Relaxed surfaces of CsTa3W4SnSb2 (C2/m)

Miller indices refer to the conventional cell with roughly a = 9.4 Å, b = 6.2 Å, c = 17.2 Å, beta = 97.8°. A slab's termination, or an adsorbate's site, needn't be the most stable one. Unless it was free, the lattice is the bulk crystal's, which may come from another functional.

A (001) slab (2 Cs, 4 Sb, 2 Sn, 6 Ta and 8 W atoms), relaxed in r2SCAN+rVV10:
22
Lattice="5.6657 0 0 2.1934 5.2239 0 0 0 30.9698" pbc="T T F"
Cs 4.928 3.276 8.186
Sb 2.289 1.521 9.794
Sb 7.567 5.03 9.794
Sn 4.931 3.278 11.994
Ta 3.833 0.665 12.084
Ta 2.097 3.277 12.084
Ta 1.004 0.667 12.164
W 2.986 1.985 14.387
W 5.796 1.974 14.428
W 4.064 4.58 14.428
W 6.876 4.57 14.376
W 3.839 0.665 16.542
W 2.099 3.282 16.542
W 0.984 0.654 16.582
W 4.953 3.292 16.594
Ta 2.966 1.972 18.806
Ta 5.802 1.973 18.886
Ta 4.066 4.586 18.886
Sn 6.898 4.585 18.976
Sb 1.681 1.117 21.175
Sb 4.262 2.833 21.175
Cs 6.901 4.587 22.784

A (110) slab (4 Cs, 8 Sb, 4 Sn, 12 Ta and 16 W atoms), relaxed in r2SCAN+rVV10:
44
Lattice="5.6657 0 0 -1.9447 16.8753 0 0 0 25.693" pbc="T T F"
Sn 1.585 2.695 7.916
Cs 0.872 7.123 8.241
Sb -0.578 11.269 8.217
W -0.696 15.895 8.454
W 2.133 15.859 8.471
Ta 4.369 2.895 8.559
Ta 3.799 13.518 9.276
Ta 0.93 13.516 9.365
Sb 2.245 11.031 9.604
W 0.247 1.044 9.815
W 3.096 0.984 9.774
Sb 3.617 5.275 9.957
W 2.982 15.547 10.849
W 0.117 15.585 10.834
Ta 2.065 3.135 11.095
Ta 4.869 3.087 11.25
Cs -0.778 9.27 11.561
Sn -0.699 12.983 11.902
Ta 2.136 13.081 11.852
Sb 0.507 5.394 12.107
W 4.032 0.72 12.317
W 1.235 0.799 12.32
W 1.208 15.276 13.373
W -1.59 15.356 13.376
Sb 1.935 10.681 13.586
Ta 0.307 2.994 13.841
Sn 3.142 3.092 13.791
Cs 3.22 6.805 14.132
Ta 3.239 12.988 14.443
Ta 0.377 12.94 14.598
W 5.126 0.528 14.844
W 2.325 0.491 14.859
Sb -1.174 10.8 15.736
W 2.195 15.031 15.878
W -0.654 15.091 15.919
Sb 0.197 5.044 16.089
Ta 1.512 2.559 16.328
Ta 4.309 2.557 16.417
Ta 3.739 13.18 17.134
W 0.309 0.216 17.222
W 3.138 0.18 17.239
Sb 3.02 4.807 17.476
Cs 1.571 8.952 17.452
Sn 0.857 13.38 17.777

A (11-1) slab (6 Cs, 12 Sb, 6 Sn, 18 Ta and 24 W atoms), relaxed in r2SCAN+rVV10 with the first 26 atoms held:
66
Lattice="5.6657 0 0 0.2488 17.2789 0 0 0 30.927" pbc="T T F"
W 1.232 2.124 12.56
W 4.043 2.07 12.563
Ta 0.344 4.652 13.298
Sn 3.176 4.737 13.277
Sn 1.459 14.919 13.593
Ta 4.291 15.004 13.572
W 0.343 0.307 14.306
W 3.155 0.253 14.31
Sb 0.155 7.279 14.488
Cs 1.456 11.215 14.456
W 2.312 2.662 15.1
W 5.122 2.701 15.08
Ta 4.274 5.246 15.84
Sb 4.096 13.176 15.8
Ta 1.438 5.163 15.858
Ta 2.555 15.598 16.116
Ta 5.391 15.681 16.099
Sb 2.733 7.668 16.156
W 1.458 0.865 16.876
W 4.268 0.903 16.857
Cs 5.373 9.63 17.5
Sb 1.009 13.566 17.469
W 3.426 3.313 17.647
W 0.571 3.258 17.65
Ta 2.538 5.841 18.385
Sn 5.37 5.925 18.364
Sn 1.544 2.53 7.787
Sn 5.619 14.497 7.75
Ta 4.315 2.991 8.33
Ta 2.717 14.412 8.392
Cs 4.838 10.369 8.512
Sb 3.569 5.692 8.958
W 1.439 16.489 9.315
W 4.291 16.449 9.383
W 0.166 1.548 10.062
W 3.031 1.518 10.056
Sb 1.921 12.222 10.134
Ta 2.054 3.946 10.695
Ta 4.839 3.973 10.822
Sb 0.483 6.41 10.878
Ta 0.411 14.506 10.896
Ta 3.208 14.569 11.047
W 5.221 16.944 11.829
W 2.337 17.008 11.801
Cs 3.23 8.399 12.136
Sb 4.491 12.389 12.2
Ta 0.845 16.144 18.716
Sn 3.693 16.075 18.703
W 5.365 1.41 19.37
W 2.548 1.459 19.38
Cs 3.707 12.407 19.597
Sb 2.377 8.485 19.852
W 4.468 3.817 20.149
W 1.612 3.854 20.122
Ta 3.663 6.227 20.929
Ta 0.82 6.279 21.024
Sb 0.694 14.386 21.19
Ta 2.033 16.892 21.173
Ta 4.853 16.895 21.226
Sb 5.115 8.71 21.35
W 0.674 2.007 21.809
W 3.482 2.035 21.818
W 2.511 4.306 22.496
W 5.379 4.291 22.495
Sb 3.5 14.807 22.579
Cs 2.125 10.881 23.04

A (100) slab (6 Cs, 12 Sb, 6 Sn, 18 Ta and 24 W atoms), relaxed in r2SCAN+rVV10:
66
Lattice="6.2726 0 0 0 16.987 0 0 0 30.0787" pbc="T T F"
Cs 0 8.46 7.858
Sn 0 12.652 8.284
Ta 3.136 12.822 8.718
Sb 0 4.229 8.764
W 1.523 14.85 9.354
W 4.75 14.85 9.354
W 3.136 16.869 9.544
Ta 1.604 2.065 9.637
Ta 4.669 2.065 9.637
Sb 3.136 10.18 9.612
W 0 16.887 9.677
Sb 3.136 4.387 10.149
Ta 1.561 12.198 10.949
Ta 4.712 12.198 10.949
Sb 0 9.821 11.273
W 0 14.449 11.526
W 3.136 14.417 11.517
W 1.582 16.615 11.829
W 4.691 16.615 11.829
Ta 3.136 1.933 11.984
Sn 0 2.051 12.013
Cs 0 5.697 12.278
Cs 3.136 8.068 12.659
Sn 3.136 11.743 13.302
Ta 0 11.838 13.34
W 1.568 14.136 13.762
W 4.705 14.136 13.762
Sb 3.136 4.039 13.868
W 0 16.339 14.08
W 3.136 16.341 14.102
Ta 1.573 1.655 14.39
Ta 4.699 1.655 14.39
Sb 0 9.277 14.587
Sb 0 3.818 15.492
Ta 1.573 11.441 15.689
Ta 4.699 11.441 15.689
W 0 13.744 15.999
W 3.136 13.742 15.976
Sb 3.136 9.057 16.211
W 1.568 15.946 16.317
W 4.705 15.946 16.317
Ta 0 1.258 16.739
Sn 3.136 1.352 16.776
Cs 3.136 5.028 17.419
Cs 0 7.398 17.8
Sn 0 11.045 18.065
Ta 3.136 11.162 18.094
W 1.582 13.467 18.25
W 4.691 13.467 18.25
W 0 15.633 18.552
W 3.136 15.666 18.562
Sb 0 3.275 18.806
Ta 1.561 0.897 19.129
Ta 4.712 0.897 19.129
Sb 3.136 8.708 19.929
Ta 1.604 11.03 20.442
Ta 4.669 11.03 20.442
W 0 13.195 20.401
Sb 3.136 2.915 20.466
W 3.136 13.213 20.535
W 1.523 15.232 20.725
W 4.75 15.232 20.725
Sb 0 8.867 21.314
Ta 3.136 0.273 21.36
Sn 0 0.443 21.795
Cs 0 4.636 22.221

A (11-1) slab (6 Cs, 12 Sb, 6 Sn, 18 Ta and 24 W atoms), relaxed in r2SCAN+rVV10:
66
Lattice="5.6657 0 0 0.2488 17.2789 0 0 0 31.3662" pbc="T T F"
Sn 3.362 13.159 7.584
Ta 0.458 13.061 8.226
Cs 2.69 9.003 8.343
Sb 1.18 4.593 8.959
W 4.863 15.114 9.13
W 2.035 15.093 9.202
W 0.839 0.123 9.863
W 3.678 0.14 9.89
Sb 5.437 10.885 9.988
Sb 3.955 5.066 10.307
Ta 2.621 2.547 10.432
Ta 5.464 2.546 10.384
Ta 3.908 13.175 10.748
Ta 1.037 13.259 10.893
W 5.867 15.712 11.633
W 3.083 15.638 11.653
Cs 0.907 7.192 11.806
Sb 2.312 11.076 12.028
W 1.857 0.792 12.31
W 4.713 0.849 12.321
Sn 0.944 3.497 12.85
Ta 3.793 3.417 12.851
Sn 4.944 13.612 13.423
Ta 2.125 13.701 13.412
Sb 3.589 6.075 13.991
Cs 4.999 9.992 14.142
W 1.249 16.277 14.111
W 4.101 16.326 14.112
W 0.129 1.464 14.794
W 2.936 1.497 14.764
Ta 4.886 3.996 15.422
Ta 2.06 4.064 15.415
Sb 0.515 6.51 15.663
Sb 1.927 11.958 15.703
Ta 3.222 14.472 15.944
Ta 0.382 14.404 15.951
W 2.313 17.003 16.573
W 5.172 16.971 16.602
Cs 3.109 8.475 17.225
W 4.007 2.141 17.254
W 1.193 2.191 17.255
Sb 4.519 12.393 17.375
Sn 3.164 4.855 17.943
Ta 0.317 4.766 17.954
Sn 1.498 14.971 18.517
Ta 4.315 15.051 18.515
W 3.146 0.339 19.045
W 0.336 0.397 19.056
Sb 0.13 7.391 19.338
Cs 1.535 11.276 19.561
W 2.241 2.756 19.734
W 5.025 2.829 19.714
Ta 1.405 5.209 20.474
Ta 4.2 5.293 20.618
Ta 5.487 15.92 20.935
Ta 2.644 15.922 20.982
Sb 4.153 13.401 21.059
Sb 2.67 7.583 21.378
W 4.181 1.049 21.476
W 1.354 1.065 21.503
W 0.407 3.374 22.165
W 3.245 3.353 22.236
Sb 1.262 13.874 22.407
Cs 5.418 9.465 23.023
Ta 1.984 5.407 23.14
Sn 4.746 5.309 23.782

A (20-1) slab (6 Cs, 12 Sb, 6 Sn, 18 Ta and 24 W atoms), relaxed in r2SCAN+rVV10:
66
Lattice="6.2726 0 0 -3.1363 16.9937 0 0 0 30.0966" pbc="T T F"
Cs 0 7.572 7.881
Sn 0 3.365 8.346
Ta 3.136 3.24 8.729
Sb 0 11.795 8.796
W 1.537 1.179 9.347
W 4.735 1.179 9.347
Sb 3.136 5.87 9.611
W 3.136 16.131 9.611
W 0 16.157 9.644
Ta -1.589 13.963 9.654
Ta 1.589 13.963 9.654
Sb 3.136 11.654 10.224
Ta 1.567 3.845 10.959
Ta 4.705 3.845 10.959
Sb 0 6.213 11.288
W 0 1.585 11.528
W 3.136 1.602 11.516
W -1.567 16.411 11.837
W 1.567 16.411 11.837
Sn 0 13.98 12.033
Ta 3.136 14.102 12.011
Cs 0 10.33 12.308
Cs 3.136 7.969 12.66
Ta 0 4.194 13.338
Sn 3.136 4.288 13.309
W 1.567 1.895 13.767
W 4.706 1.895 13.767
Sb 3.136 11.999 13.887
W 0 16.685 14.085
W 3.136 16.689 14.112
Ta -1.569 14.382 14.407
Ta 1.569 14.382 14.407
Sb 0 6.761 14.583
Sb 0 12.218 15.514
Ta 1.569 4.597 15.689
Ta 4.704 4.597 15.689
W 0 2.294 16.012
W 3.136 2.29 15.984
Sb 3.136 6.98 16.209
W 1.57 0.09 16.33
W 4.703 0.09 16.33
Sn 3.136 14.691 16.787
Ta 0 14.785 16.759
Cs 3.136 11.01 17.436
Cs 0 8.649 17.788
Ta 3.136 4.877 18.086
Sn 0 4.999 18.064
W 1.567 2.568 18.259
W 4.706 2.568 18.259
W 0 0.384 18.58
W 3.136 0.4 18.569
Sb 0 12.766 18.809
Ta -1.567 15.134 19.138
Ta 1.567 15.134 19.138
Sb 3.136 7.325 19.873
Ta 1.589 5.016 20.442
Ta 4.684 5.016 20.442
W 0 2.822 20.452
W 3.136 2.848 20.485
Sb 3.136 13.109 20.486
W 1.599 0.806 20.749
W 4.674 0.806 20.749
Sb 0 7.184 21.301
Ta 3.136 15.739 21.368
Sn 0 15.614 21.75
Cs 0 11.407 22.215
